Relaxed structures from a DFT study of these cases:
- an O vacancy with added NH near the interface of amorphous HfO2 on amorphous In2O3
- an O vacancy near the interface of amorphous HfO2 on amorphous In2O3

They can include metastable forms and reference structures, such as a clean host or a free molecule. Learned potentials proposed many of the starting structures, and made any amorphous part.

A periodic cell (HHf40In52NO157, charge +1, net moment 1 μB), relaxed in r2SCAN:
251
Lattice="11 0 0 0 11 0 0 0 26.2338" pbc="T T T"
O 10.88 9.509 0.026
Hf 7.705 8.169 0.223
Hf 5.575 5.503 0.329
O 9.511 7.157 0.261
O 5.84 9.489 0.256
O 10.985 4.588 0.433
O 3.884 6.474 0.525
In 9.826 0.253 0.624
O 1.071 0.844 0.573
In 1.798 5.715 0.61
O 7.731 0.893 0.736
O 2.722 3.701 0.991
O 2.8 9.69 1.132
In 5.735 0.36 1.392
In 0.771 2.919 1.42
In 4.329 8.307 1.428
O 3.785 1.29 1.593
O 6.501 7.209 1.655
O 8.671 9.351 1.672
O 9.915 1.993 1.888
In 10.722 8.344 1.914
In 7.94 2.875 2.044
O 5.579 4.622 2.102
O 1.51 7.27 2.102
In 2.139 0.162 2.468
O 6.109 2.032 2.642
In 4.196 3.077 2.702
O 1.035 4.766 2.904
O 8.257 4.719 3.057
O 0.209 10.196 3.083
O 5.632 10.158 3.21
O 1.383 1.96 3.293
In 7.491 9.161 3.336
O 4.263 7.488 3.395
In 6.493 5.941 3.457
In 10.166 5.332 3.616
O 10.023 7.451 3.741
In 2.368 6.437 3.801
In 10.3 1.408 3.91
O 8.266 1.977 4.078
O 3.512 4.504 4.183
O 7.16 7.569 4.523
O 2.696 10.542 4.498
In 6.357 0.934 4.553
O 4.35 1.98 4.639
In 1.588 3.598 4.673
O 10.444 3.41 4.752
In 4.251 9.029 4.849
O 7.926 10.419 4.92
In 0.815 9.574 5.045
O 2.253 8.031 5.302
O 6.424 4.994 5.405
In 8.309 3.575 5.481
O 1.291 5.573 5.58
O 10.743 0.457 5.694
O 9.248 5.476 5.689
In 8.97 7.505 5.652
In 4.817 3.688 5.808
In 3.225 0.844 6.125
O 5.128 10.665 6.137
O 6.705 2.38 6.197
O 1.852 2.543 6.462
O 10.391 8.866 6.475
O 4.644 7.881 6.614
In 9.029 10.534 6.644
In 10.779 4.904 7.023
In 2.645 6.704 7.006
In 6.032 6.301 7.131
O 4.192 5.156 7.241
O 7.605 7.853 7.212
O 9.663 3.055 7.413
In 0.35 1.544 7.54
O 4.24 2.29 7.45
O 1.905 10.843 7.589
In 6.032 1.312 7.831
In 5.777 9.287 7.847
O 7.444 10.735 8.025
O 1.586 4.999 8.148
O 10.159 6.474 8.284
O 10.166 0.043 8.402
In 2.959 3.549 8.488
O 7.314 5.098 8.562
O 1.78 7.665 8.642
In 0.398 9.2 8.586
O 4.735 10.89 8.963
In 8.332 7.09 9.063
O 5.87 7.563 9.061
In 8.712 3.415 9.313
O 1.539 2.098 9.375
In 2.692 0.256 9.569
O 6.665 2.313 9.568
In 0.721 6.033 9.737
O 9.604 8.8 9.717
O 10.445 4.332 9.937
In 8.682 10.753 9.979
In 6.044 4.404 10.111
O 4.05 4.06 10.155
O 1.374 9.927 10.473
O 9.375 1.753 10.632
O 6.784 9.951 10.694
In 5.661 0.71 10.805
In 0.378 2.88 11.067
O 7.932 7.206 11.137
In 5.787 7.941 11.076
O 3.676 0.903 11.327
O 7.83 4.186 11.26
O 1.641 4.722 11.493
O 0.476 7.135 11.487
O 5.72 5.806 11.666
O 3.681 7.422 11.712
In 9.668 8.227 11.827
In 3.645 5.259 11.902
In 1.986 8.595 11.95
O 9.07 10.268 12.094
In 8.308 2.54 12.404
O 6.742 1.153 12.492
O 1.029 1.607 12.738
In 7.648 5.753 12.727
O 10.233 3.652 12.844
In 3.14 2.013 12.969
In 0.205 5.502 12.98
O 5.933 8.707 13.021
O 4.467 3.534 13.085
In 10.585 0.012 13.288
O 0.175 9.022 13.345
In 7.258 10.279 13.291
O 9.437 6.745 13.392
O 3.134 9.097 13.673
O 9.301 1.568 14.025
O 3.847 5.832 14.071
O 7.247 3.623 14.155
O 1.507 4.041 14.236
Hf 4.578 7.764 14.217
O 6.43 6.18 14.412
O 3.726 0.933 14.641
Hf 0.143 2.676 14.608
Hf 5.318 4.314 14.765
O 0.69 6.474 14.81
O 8.634 9.278 14.751
In 2.299 10.412 14.995
O 0.559 0.568 15.137
O 6.947 0.452 15.175
Hf 10.38 8.054 15.181
Hf 2.351 5.516 15.533
Hf 7.997 2.312 15.596
O 9.708 3.697 15.659
O 5.75 8.38 15.679
O 1.139 8.895 15.812
O 3.558 3.841 15.927
O 3.259 7.264 16.131
Hf 5.014 0.831 16.235
O 5.925 2.713 16.227
O 9.067 6.58 16.181
Hf 7.001 6.959 16.357
Hf 8.132 10.191 16.548
O 9.206 0.931 16.619
O 0.924 2.497 16.597
O 5.665 5.405 16.641
N 3.823 9.899 16.571
H 4.637 9.262 16.676
O 9.944 9.243 16.965
Hf 9.352 4.855 17.27
O 1.762 5.097 17.406
Hf 2.246 8.452 17.416
Hf 0.119 0.854 17.452
O 8.029 3.332 17.46
O 6.303 10.912 17.523
O 3.646 1.23 17.65
O 7.453 8.509 17.571
Hf 2.573 3.17 17.672
Hf 6.239 4.1 17.999
O 1.35 10.349 18.035
O 0.611 7.417 18.11
O 7.585 5.741 18.215
O 4.412 3.504 18.551
O 10.579 4.511 18.765
O 8.539 10.331 18.84
O 1.486 1.714 18.957
Hf 10.121 8.703 18.963
O 10.065 1.607 19.058
Hf 6.571 9.725 19.119
O 3.133 9.059 19.228
Hf 2.901 0.16 19.392
Hf 1.192 5.847 19.384
O 5.799 7.916 19.43
O 3.121 6.353 19.535
O 2.125 3.93 19.654
O 8.986 7.364 19.848
O 4.945 10.744 19.909
Hf 0.215 2.984 20.137
O 6.138 4.527 20.078
Hf 7.122 6.474 20.219
O 10.526 10.038 20.392
Hf 8.936 0.626 20.454
Hf 4.1 3.694 20.531
Hf 4.008 7.711 20.541
O 7.2 1.838 20.593
O 0.438 7.553 20.596
O 3.666 1.734 20.777
O 7.189 10.28 21.055
O 0.274 4.986 21.17
O 1.966 10.779 21.234
O 9.572 2.54 21.348
O 8.441 5.199 21.252
Hf 5.62 0.81 21.53
O 5.471 6.682 21.525
Hf 7.461 3.538 21.818
Hf 0.87 9.16 21.81
Hf 9.874 6.606 21.854
O 1.086 2.526 21.986
O 3.201 4.764 21.968
O 7.806 7.627 22.006
O 5.376 2.893 22.136
O 2.762 8.089 22.074
O 9.275 0.195 22.413
O 10.007 8.583 22.674
O 4.261 10.97 22.738
Hf 2.476 1.113 22.828
Hf 8.033 9.607 22.906
Hf 1.312 4.499 23.011
O 6.469 4.82 23.186
O 0.648 6.521 23.178
Hf 10.228 1.839 23.293
Hf 6.489 6.835 23.392
O 6.779 0.35 23.527
O 8.197 2.811 23.507
Hf 4.443 4.435 23.609
O 6.152 8.866 23.634
O 0.803 0.624 23.785
O 3.008 2.858 23.812
O 9.213 6.315 23.891
O 1.162 9.067 23.873
O 10.75 3.716 24.001
O 4.567 6.466 23.985
Hf 2.628 7.336 24.046
O 2.496 5.256 24.494
Hf 5.03 10.338 24.541
Hf 10.469 7.906 24.708
O 8.574 9.052 24.819
O 3.132 0.465 24.868
O 3.532 8.943 24.935
O 9.373 1.182 25.035
Hf 7.436 1.81 25.106
In 9.403 4.801 25.356
O 6.895 6.579 25.425
O 4.992 3.909 25.497
O 5.489 1.157 25.59
O 1.263 7.358 25.621
Hf 1.798 10.125 25.597
In 3.559 2.273 25.878
O 7.839 3.632 26.194

A periodic cell (HHf40In52NO157, charge +1, net moment 1 μB), relaxed in r2SCAN:
251
Lattice="11 0 0 0 11 0 0 0 26.2338" pbc="T T T"
O 10.886 9.489 0.008
Hf 7.722 8.137 0.22
Hf 5.57 5.491 0.326
O 9.53 7.15 0.271
O 5.842 9.47 0.256
O 10.989 4.575 0.408
O 3.883 6.461 0.519
In 9.84 0.231 0.643
O 1.065 0.835 0.568
In 1.803 5.699 0.592
O 7.735 0.87 0.751
O 2.721 3.684 0.989
O 2.793 9.684 1.113
In 5.729 0.346 1.391
In 0.764 2.91 1.408
In 4.314 8.297 1.416
O 3.783 1.279 1.591
O 6.492 7.187 1.636
O 8.666 9.339 1.671
O 9.905 1.991 1.894
In 10.726 8.328 1.899
In 7.927 2.866 2.044
O 5.575 4.611 2.1
O 1.518 7.258 2.081
In 2.124 0.156 2.452
O 6.099 2.02 2.643
In 4.189 3.072 2.698
O 1.009 4.761 2.893
O 8.24 4.716 3.053
O 0.195 10.193 3.057
O 5.615 10.167 3.225
O 1.37 1.959 3.287
In 7.481 9.188 3.335
O 4.259 7.496 3.395
In 6.475 5.947 3.452
In 10.145 5.343 3.605
O 10.045 7.465 3.75
In 2.36 6.443 3.789
In 10.289 1.438 3.921
O 8.248 1.992 4.094
O 3.501 4.513 4.172
O 7.162 7.577 4.495
O 2.668 10.561 4.503
In 6.331 0.951 4.571
O 4.339 1.996 4.652
In 1.578 3.606 4.655
O 10.431 3.43 4.782
In 4.223 9.048 4.845
O 7.879 10.432 4.945
In 0.777 9.579 5.022
O 2.231 8.048 5.278
O 6.395 5.012 5.413
In 8.273 3.597 5.483
O 1.283 5.589 5.563
O 10.712 0.469 5.694
O 9.214 5.495 5.658
In 8.952 7.524 5.651
In 4.785 3.71 5.82
In 3.191 0.866 6.138
O 6.684 2.39 6.223
O 5.083 10.682 6.168
O 1.83 2.557 6.441
O 10.359 8.897 6.474
O 4.603 7.906 6.632
In 8.985 10.556 6.66
In 10.756 4.927 6.972
In 2.613 6.734 6.99
In 6.006 6.335 7.14
O 4.162 5.191 7.245
O 7.567 7.889 7.181
In 0.32 1.594 7.53
O 4.204 2.33 7.475
O 9.643 3.11 7.45
O 1.875 10.897 7.626
In 6 1.37 7.886
In 5.712 9.331 7.86
O 1.542 5.013 8.138
O 7.396 10.762 8.079
O 10.055 6.438 8.271
O 10.113 0.109 8.397
In 2.96 3.617 8.537
O 7.267 5.144 8.598
O 1.682 7.703 8.575
In 0.376 9.296 8.568
O 4.702 10.948 9.028
In 8.259 7.162 9.069
O 5.925 7.645 9.098
In 8.702 3.514 9.344
O 1.498 2.17 9.368
In 2.659 0.35 9.613
O 6.623 2.375 9.619
In 0.661 6.087 9.677
O 9.558 8.851 9.682
In 8.617 10.806 9.981
O 10.415 4.41 10.074
O 4.029 4.175 10.197
In 6.02 4.475 10.176
O 1.329 9.994 10.455
O 9.331 1.808 10.633
In 5.58 0.816 10.874
O 6.684 10.01 10.866
In 0.359 2.88 11.084
In 5.688 8.004 11.14
O 7.896 7.29 11.17
O 7.811 4.265 11.309
O 3.579 7.438 11.276
O 3.6 1.119 11.363
O 0.444 7.157 11.433
O 1.664 4.717 11.568
O 5.705 5.894 11.744
In 9.663 8.26 11.793
In 1.988 8.597 11.848
In 3.633 5.41 11.957
O 9.044 10.28 12.051
In 8.285 2.593 12.425
O 6.717 1.215 12.525
O 0.963 1.575 12.731
In 7.626 5.856 12.752
O 10.234 3.65 12.893
In 0.155 5.506 12.881
In 3.042 2.212 13.061
O 4.44 3.701 13.158
O 5.883 8.681 13.177
In 7.222 10.29 13.223
In 10.529 0.002 13.258
O 0.208 9.035 13.315
O 9.459 6.795 13.392
O 3.139 9.09 13.527
O 9.265 1.544 14.007
O 7.231 3.559 14.176
O 1.62 3.852 14.233
O 3.867 6.109 14.202
O 3.604 0.974 14.648
Hf 0.11 2.61 14.613
O 6.617 6.084 14.579
Hf 4.609 8.084 14.609
O 0.721 6.379 14.704
O 8.709 9.257 14.693
Hf 5.387 4.324 14.826
In 2.212 10.371 14.835
O 0.489 0.494 15.124
Hf 10.431 8.016 15.112
O 6.91 0.377 15.154
Hf 2.336 5.394 15.456
Hf 7.945 2.235 15.602
O 9.705 3.633 15.655
O 1.292 8.683 15.721
O 3.596 3.851 15.945
O 6.135 8.415 15.899
N 3.955 9.656 16.05
Hf 4.938 0.632 16.197
O 5.915 2.657 16.236
O 9.241 6.533 16.244
Hf 7.172 6.854 16.456
Hf 8.105 10.1 16.483
O 9.151 0.859 16.587
O 0.904 2.409 16.6
O 3.462 7.016 16.562
O 5.665 5.414 16.757
O 10.096 9.394 16.87
H 4.121 6.507 17.069
Hf 9.42 4.745 17.289
O 1.691 5.032 17.336
Hf 0.084 0.753 17.415
O 8.05 3.249 17.466
Hf 2.274 8.547 17.45
O 6.26 10.725 17.477
O 3.678 1.18 17.643
Hf 2.572 3.107 17.667
O 7.874 8.383 17.742
O 1.535 10.401 17.875
Hf 6.259 4.004 18.015
O 0.658 7.488 18.149
O 7.67 5.63 18.234
O 4.411 3.463 18.553
O 10.608 4.451 18.805
Hf 9.921 8.624 18.798
O 8.5 10.388 18.802
O 10.092 1.558 19.042
O 1.508 1.666 18.962
Hf 6.586 9.676 19.122
O 3.2 9.061 19.23
Hf 2.954 0.165 19.397
Hf 1.206 5.823 19.38
O 5.852 7.833 19.356
O 3.151 6.309 19.512
O 2.145 3.9 19.629
O 9.078 7.194 19.896
O 4.995 10.727 19.915
Hf 0.251 2.923 20.146
O 6.159 4.461 20.08
Hf 7.17 6.399 20.224
O 10.521 9.885 20.234
Hf 8.957 0.59 20.432
Hf 4.117 3.652 20.533
Hf 4.046 7.657 20.527
O 7.226 1.787 20.593
O 0.538 7.397 20.671
O 3.68 1.696 20.787
O 7.217 10.224 21.049
O 0.307 4.897 21.189
O 1.943 10.742 21.215
O 9.598 2.474 21.349
O 8.454 5.121 21.282
O 5.503 6.644 21.505
Hf 5.657 0.762 21.555
Hf 0.866 9.085 21.735
Hf 7.476 3.476 21.834
Hf 9.921 6.518 21.847
O 1.109 2.454 21.995
O 3.221 4.721 21.967
O 7.82 7.578 21.988
O 5.396 2.838 22.146
O 2.804 8.044 22.053
O 9.351 0.104 22.373
O 10.03 8.511 22.639
O 4.271 10.912 22.728
Hf 2.489 1.051 22.829
Hf 8.067 9.544 22.884
Hf 1.339 4.43 23.028
O 6.482 4.773 23.19
O 0.654 6.437 23.225
Hf 10.248 1.767 23.297
Hf 6.521 6.79 23.391
O 6.8 0.31 23.5
O 8.229 2.761 23.517
Hf 4.46 4.395 23.616
O 6.176 8.822 23.628
O 0.832 0.581 23.832
O 3.011 2.817 23.807
O 1.173 9.021 23.822
O 9.208 6.269 23.893
O 10.773 3.639 24.007
O 4.592 6.428 23.975
Hf 2.644 7.299 24.023
O 2.527 5.218 24.499
Hf 5.045 10.29 24.538
Hf 10.487 7.858 24.691
O 8.59 8.996 24.797
O 3.158 0.427 24.867
O 3.539 8.908 24.919
O 9.373 1.097 25.024
Hf 7.45 1.761 25.111
In 9.41 4.735 25.322
O 6.911 6.543 25.425
O 4.997 3.878 25.507
O 5.503 1.12 25.576
O 1.289 7.356 25.612
Hf 1.791 10.092 25.557
In 3.558 2.243 25.875
O 7.856 3.581 26.185

A periodic cell (HHf40In52NO157, charge +2), relaxed in r2SCAN:
251
Lattice="11 0 0 0 11 0 0 0 26.2338" pbc="T T T"
O 10.871 9.487 0.044
Hf 7.684 8.158 0.239
Hf 5.494 5.528 0.299
O 9.487 7.134 0.271
O 5.833 9.488 0.262
O 10.939 4.569 0.46
O 3.805 6.501 0.518
In 9.804 0.229 0.637
O 1.057 0.831 0.579
O 7.719 0.872 0.746
In 1.735 5.711 0.725
O 2.699 3.699 0.992
O 2.787 9.702 1.15
In 5.722 0.362 1.399
In 0.754 2.886 1.391
In 4.309 8.313 1.445
O 3.777 1.297 1.597
O 6.441 7.233 1.659
O 8.659 9.338 1.686
O 9.901 1.977 1.889
In 10.703 8.367 1.945
In 7.935 2.87 2.041
O 5.537 4.647 2.073
O 1.498 7.325 2.149
In 2.134 0.172 2.484
O 6.1 2.046 2.64
In 4.186 3.09 2.699
O 1.033 4.811 2.893
O 8.223 4.71 3.08
O 0.189 10.224 3.105
O 5.617 10.17 3.221
O 1.374 1.978 3.285
In 7.47 9.167 3.349
In 6.45 5.952 3.447
O 4.247 7.493 3.417
In 10.143 5.342 3.597
O 9.998 7.456 3.749
In 2.356 6.465 3.836
In 10.296 1.413 3.911
O 8.261 1.973 4.079
O 3.504 4.513 4.186
O 7.14 7.568 4.525
O 2.688 10.554 4.504
In 6.349 0.946 4.554
O 4.346 1.989 4.639
O 10.437 3.432 4.736
In 1.58 3.614 4.659
In 4.241 9.042 4.859
O 7.904 10.418 4.941
In 0.807 9.597 5.063
O 2.242 8.057 5.337
In 8.285 3.601 5.446
O 6.402 5.005 5.401
O 1.295 5.585 5.587
O 10.736 0.478 5.705
O 9.233 5.489 5.684
In 8.952 7.518 5.654
In 4.802 3.696 5.81
In 3.218 0.863 6.12
O 5.122 10.676 6.147
O 6.7 2.396 6.197
O 1.851 2.564 6.455
O 10.376 8.881 6.484
O 4.636 7.885 6.622
In 9.022 10.556 6.651
In 10.773 4.918 7.001
In 2.641 6.718 7.024
In 6.025 6.308 7.125
O 7.585 7.864 7.218
O 4.185 5.163 7.252
O 9.672 3.077 7.424
In 0.347 1.571 7.538
O 4.234 2.293 7.462
O 1.905 10.856 7.583
In 6.035 1.326 7.83
In 5.774 9.298 7.83
O 7.447 10.746 8.054
O 1.568 5.009 8.155
O 10.146 6.482 8.272
O 10.172 0.062 8.405
In 2.956 3.569 8.483
O 7.307 5.128 8.576
In 0.396 9.219 8.575
O 1.778 7.679 8.666
O 4.762 10.893 8.978
In 8.33 7.107 9.063
O 5.853 7.601 9.081
In 8.709 3.448 9.31
O 1.536 2.119 9.374
In 2.706 0.278 9.542
O 6.668 2.344 9.566
In 0.695 6.05 9.728
O 9.602 8.812 9.716
O 10.417 4.373 9.991
In 8.701 10.78 9.976
In 6.043 4.432 10.124
O 4.049 4.094 10.151
O 1.374 9.963 10.457
O 9.377 1.787 10.633
In 5.678 0.753 10.802
O 6.811 9.988 10.791
In 0.376 2.894 11.062
O 7.932 7.227 11.148
In 5.817 7.97 11.086
O 3.687 0.938 11.287
O 7.813 4.216 11.287
O 1.638 4.73 11.506
O 0.476 7.148 11.485
O 5.706 5.842 11.686
In 9.669 8.245 11.825
In 3.633 5.268 11.893
O 3.677 7.457 11.865
In 1.945 8.639 11.934
O 9.114 10.307 12.081
In 8.317 2.566 12.406
O 6.74 1.196 12.51
O 1.039 1.646 12.749
In 7.633 5.782 12.754
In 3.157 2.027 12.926
O 10.232 3.671 12.867
In 0.201 5.524 12.974
O 4.46 3.569 13.078
O 5.93 8.702 13.05
In 7.28 10.282 13.215
In 10.604 0.033 13.308
O 0.162 9.033 13.337
O 9.433 6.756 13.396
O 3.081 9.2 13.647
O 9.304 1.589 14.036
O 3.822 5.846 14.071
Hf 4.439 7.801 14.089
O 7.249 3.659 14.193
O 1.487 4.115 14.278
O 6.402 6.229 14.456
O 3.817 0.965 14.562
Hf 0.148 2.715 14.606
O 8.633 9.288 14.734
Hf 5.304 4.325 14.761
O 0.696 6.521 14.807
In 2.319 10.491 15.032
O 6.989 0.411 15.139
O 0.568 0.622 15.146
Hf 10.361 8.064 15.171
Hf 2.351 5.602 15.525
Hf 8.017 2.313 15.596
O 5.649 8.517 15.634
O 9.694 3.678 15.704
O 1.071 8.972 15.829
O 3.544 3.885 15.935
Hf 5.152 0.729 16.089
O 3.258 7.422 16.058
O 5.891 2.665 16.185
O 9.004 6.52 16.173
Hf 7 6.905 16.379
H 5.149 8.876 16.388
O 9.239 0.911 16.63
O 0.943 2.537 16.6
Hf 8.17 10.17 16.568
O 5.614 5.38 16.663
N 3.632 10.268 16.775
O 9.851 9.066 16.98
Hf 9.31 4.832 17.316
O 1.81 5.16 17.418
Hf 2.245 8.582 17.42
O 3.571 0.621 17.503
Hf 0.147 0.874 17.466
O 7.979 3.298 17.48
O 7.279 8.515 17.508
O 6.386 10.978 17.531
Hf 2.525 3.279 17.635
Hf 6.163 4.013 17.983
O 0.693 7.434 18.135
O 7.536 5.709 18.193
O 1.123 10.265 18.218
O 4.396 3.129 18.515
O 10.613 4.502 18.748
O 8.564 10.27 18.84
O 1.596 1.702 18.906
Hf 10.2 8.713 19.001
O 10.127 1.575 19.079
Hf 6.551 9.741 19.12
O 3.047 9.007 19.342
Hf 1.209 5.872 19.412
Hf 2.86 0.086 19.528
O 5.78 7.933 19.48
O 2.133 3.933 19.635
O 3.157 6.283 19.603
O 8.989 7.349 19.794
O 4.929 10.733 19.923
O 6.026 4.507 20.003
Hf 0.246 2.971 20.157
Hf 7.108 6.47 20.201
Hf 8.954 0.587 20.474
Hf 4.085 3.616 20.515
O 10.484 10.011 20.502
O 7.208 1.803 20.601
O 0.425 7.53 20.623
Hf 4.007 7.664 20.608
O 3.617 1.668 20.854
O 7.195 10.258 21.05
O 0.266 4.961 21.165
O 8.402 5.168 21.212
O 9.588 2.514 21.344
O 1.921 10.733 21.313
Hf 5.633 0.771 21.572
O 5.493 6.633 21.557
Hf 7.464 3.494 21.827
Hf 9.841 6.581 21.86
Hf 0.857 9.104 21.882
O 1.091 2.501 21.997
O 3.199 4.685 21.952
O 7.815 7.607 21.977
O 5.382 2.856 22.11
O 2.752 8.014 22.146
O 9.243 0.19 22.445
O 9.992 8.549 22.713
O 4.249 10.912 22.749
Hf 2.489 1.092 22.871
Hf 8.026 9.58 22.915
Hf 1.298 4.488 23.018
O 6.476 4.771 23.19
O 0.578 6.481 23.206
Hf 10.23 1.812 23.311
Hf 6.551 6.781 23.411
O 6.755 0.322 23.51
O 8.201 2.775 23.502
Hf 4.441 4.418 23.597
O 6.16 8.82 23.643
O 0.802 0.6 23.822
O 3.02 2.831 23.832
O 9.116 6.286 23.877
O 1.155 9.022 23.93
O 10.743 3.696 24.011
O 4.614 6.428 24.049
Hf 2.643 7.304 24.128
O 2.514 5.232 24.452
Hf 5.033 10.301 24.558
Hf 10.449 7.869 24.741
O 8.558 9.035 24.835
O 3.141 0.447 24.885
O 9.368 1.16 25.048
O 3.529 8.924 24.983
Hf 7.434 1.797 25.12
In 9.382 4.785 25.357
O 4.986 3.894 25.494
O 6.898 6.548 25.457
O 5.491 1.138 25.587
O 1.224 7.275 25.646
Hf 1.785 10.135 25.618
In 3.569 2.27 25.886
O 7.848 3.588 26.189

A periodic cell (HHf40In52NO157, charge +2), relaxed in r2SCAN:
251
Lattice="11 0 0 0 11 0 0 0 26.2338" pbc="T T T"
Hf 7.699 8.113 0.224
Hf 5.659 5.404 0.329
O 9.51 7.163 0.286
O 5.778 9.432 0.292
O 10.943 4.554 0.392
In 1.807 5.636 0.491
O 3.934 6.351 0.489
O 1.005 0.833 0.566
In 9.782 0.22 0.666
O 7.674 0.889 0.755
O 2.672 3.651 0.984
O 2.726 9.68 1.098
In 4.191 8.233 1.301
In 5.674 0.315 1.417
In 0.701 2.893 1.404
O 3.734 1.26 1.601
O 6.549 7.077 1.593
O 8.637 9.378 1.637
O 9.844 1.984 1.934
In 10.744 8.3 1.852
O 1.553 7.204 1.996
In 7.861 2.86 2.055
O 5.587 4.551 2.118
In 2.073 0.147 2.452
O 6.062 1.977 2.676
In 4.173 3.047 2.691
O 0.935 4.717 2.88
O 0.19 10.133 3.035
O 8.164 4.682 3.174
O 1.292 1.937 3.296
O 4.298 7.46 3.33
In 7.493 9.253 3.318
O 5.602 10.183 3.278
In 6.304 6.03 3.45
In 10.102 5.36 3.578
In 2.363 6.41 3.712
O 10.018 7.467 3.696
In 10.235 1.48 3.982
O 8.203 2 4.121
O 3.477 4.516 4.126
O 7.108 7.638 4.457
O 2.653 10.564 4.508
In 6.305 0.95 4.625
In 1.572 3.586 4.615
O 4.303 2.014 4.666
In 4.238 9.054 4.793
O 10.393 3.47 4.889
In 0.762 9.56 4.997
O 7.903 10.441 4.962
O 2.246 8.035 5.178
In 8.105 3.741 5.314
O 6.299 5.087 5.396
O 1.275 5.6 5.49
In 8.886 7.579 5.582
O 10.714 0.463 5.715
O 9.168 5.557 5.665
In 4.737 3.716 5.829
In 3.189 0.872 6.145
O 6.646 2.466 6.244
O 5.078 10.703 6.156
O 1.826 2.559 6.409
O 10.346 8.867 6.462
O 4.583 7.943 6.624
In 8.997 10.562 6.688
In 10.763 4.833 6.808
In 2.599 6.73 6.879
O 4.105 5.219 7.189
In 5.946 6.366 7.167
O 7.535 7.934 7.167
O 4.181 2.352 7.52
In 0.336 1.621 7.559
O 9.797 3.139 7.659
O 1.894 10.916 7.654
In 5.694 9.404 7.849
In 6.027 1.469 7.971
O 1.485 5.01 8.073
O 7.417 10.831 8.093
O 10.145 0.108 8.427
O 9.82 6.017 8.438
O 1.619 7.711 8.429
In 0.466 9.404 8.549
In 2.953 3.679 8.566
O 7.186 5.216 8.592
In 8.192 7.248 9.046
O 5.894 7.758 9.149
O 4.74 10.966 9.054
O 1.532 2.183 9.371
In 9.012 4.031 9.388
In 0.623 6.192 9.521
In 2.736 0.396 9.624
O 9.661 8.796 9.625
O 6.443 2.376 9.781
O 4.035 4.582 10.05
In 8.656 10.868 10.002
In 6.057 4.441 10.194
O 1.48 9.944 10.444
O 10.706 4.572 10.519
O 9.396 1.879 10.607
O 6.756 10.089 10.889
In 5.561 0.841 10.994
In 0.397 2.693 11.128
O 7.926 4.323 11.244
O 7.984 7.299 11.161
In 5.868 8.069 11.21
O 3.58 1.191 11.391
O 0.705 7.065 11.391
O 5.8 5.934 11.734
In 9.811 8.205 11.688
O 2.006 4.204 11.885
In 3.761 5.383 12.02
In 2.03 8.662 11.97
O 9.124 10.221 12.046
O 3.768 7.609 12.061
In 8.346 2.613 12.372
O 6.774 1.245 12.607
In 0.314 5.335 12.706
O 0.946 1.475 12.806
In 7.701 5.834 12.788
In 2.967 2.43 13.029
O 10.269 3.583 12.962
O 4.662 3.63 13.093
O 6.098 8.698 13.235
O 0.293 8.976 13.18
O 9.587 6.735 13.284
In 7.345 10.345 13.269
In 10.541 10.927 13.354
O 3.404 9.473 13.909
O 9.233 1.509 13.989
O 7.352 3.726 14.126
O 3.999 5.904 14.189
O 1.634 3.808 14.401
Hf 4.657 7.915 14.447
O 0.905 6.367 14.478
O 6.647 6.234 14.577
O 3.508 1.26 14.707
Hf 0.125 2.587 14.661
Hf 5.44 4.359 14.796
Hf 10.495 7.804 14.923
O 8.931 9.273 14.856
O 7.012 0.38 15.216
O 0.347 0.503 15.205
N 4.094 9.751 15.341
In 2.176 10.675 15.291
Hf 7.993 2.295 15.534
Hf 2.426 5.437 15.512
O 9.726 3.639 15.668
O 1.075 8.782 15.684
Hf 4.984 0.753 16.007
O 3.678 3.886 15.999
O 5.997 8.26 16.012
O 5.963 2.643 16.133
O 9.319 6.482 16.2
O 3.28 7.21 16.223
Hf 7.276 6.819 16.518
O 9.185 1.023 16.612
O 0.943 2.371 16.648
H 5.818 9.081 16.551
Hf 8.264 10.231 16.598
O 5.796 5.371 16.72
Hf 9.443 4.698 17.312
Hf 2.165 8.383 17.334
O 10.193 9.794 17.321
O 6.013 10.396 17.298
O 1.706 5.022 17.355
Hf 0.069 0.71 17.513
O 8.039 3.253 17.461
O 3.763 1.137 17.561
Hf 2.614 3.078 17.612
O 1.781 10.45 17.567
O 8 8.422 17.705
Hf 6.271 4.008 18.027
O 0.587 7.376 18.068
O 7.729 5.639 18.257
O 4.455 3.375 18.561
O 10.619 4.394 18.816
O 8.199 10.674 18.766
Hf 10.02 8.523 18.901
O 1.509 1.557 18.991
O 10.072 1.552 19.099
O 3.139 9.011 19.087
Hf 6.506 9.679 19.106
Hf 2.978 0.116 19.303
O 5.866 7.796 19.288
Hf 1.216 5.747 19.369
O 3.127 6.274 19.507
O 2.15 3.829 19.601
O 4.952 10.677 19.923
O 8.978 7.222 19.966
O 6.136 4.479 20.09
Hf 0.253 2.873 20.156
O 10.434 9.915 20.24
Hf 7.117 6.399 20.269
Hf 8.873 0.619 20.448
Hf 4.002 7.679 20.447
Hf 4.111 3.609 20.524
O 0.436 7.453 20.537
O 7.164 1.811 20.638
O 3.69 1.653 20.775
O 7.156 10.202 21.078
O 0.309 4.887 21.162
O 1.934 10.702 21.167
O 8.448 5.103 21.288
O 9.565 2.472 21.38
O 5.435 6.712 21.478
Hf 5.621 0.748 21.582
Hf 0.842 9.087 21.725
Hf 9.889 6.505 21.847
Hf 7.446 3.489 21.87
O 3.192 4.687 21.948
O 1.095 2.431 21.985
O 2.749 8.053 21.974
O 7.773 7.54 22.053
O 5.356 2.834 22.181
O 9.286 0.105 22.397
O 9.993 8.5 22.625
O 4.232 10.883 22.736
Hf 2.459 1.026 22.8
Hf 8.034 9.531 22.887
Hf 1.323 4.408 23
O 0.699 6.459 23.113
O 6.423 4.814 23.154
Hf 10.209 1.748 23.312
Hf 6.386 6.835 23.39
O 6.752 0.346 23.524
O 8.201 2.826 23.579
Hf 4.417 4.373 23.605
O 6.13 8.857 23.645
O 0.795 0.557 23.808
O 2.971 2.795 23.792
O 1.143 9.021 23.797
O 9.295 6.237 23.91
O 4.484 6.43 23.905
O 10.769 3.618 23.992
Hf 2.577 7.292 23.963
O 2.471 5.197 24.5
Hf 4.988 10.289 24.56
Hf 10.445 7.859 24.684
O 8.559 8.984 24.795
O 3.11 0.422 24.857
O 3.487 8.886 24.927
O 9.323 1.12 25.05
Hf 7.385 1.757 25.12
In 9.373 4.67 25.291
O 6.884 6.545 25.37
O 4.978 3.839 25.482
Hf 1.737 10.098 25.537
O 5.446 1.095 25.608
O 1.244 7.326 25.573
In 3.512 2.229 25.87
O 7.751 3.641 26.224
O 10.85 9.489 26.222
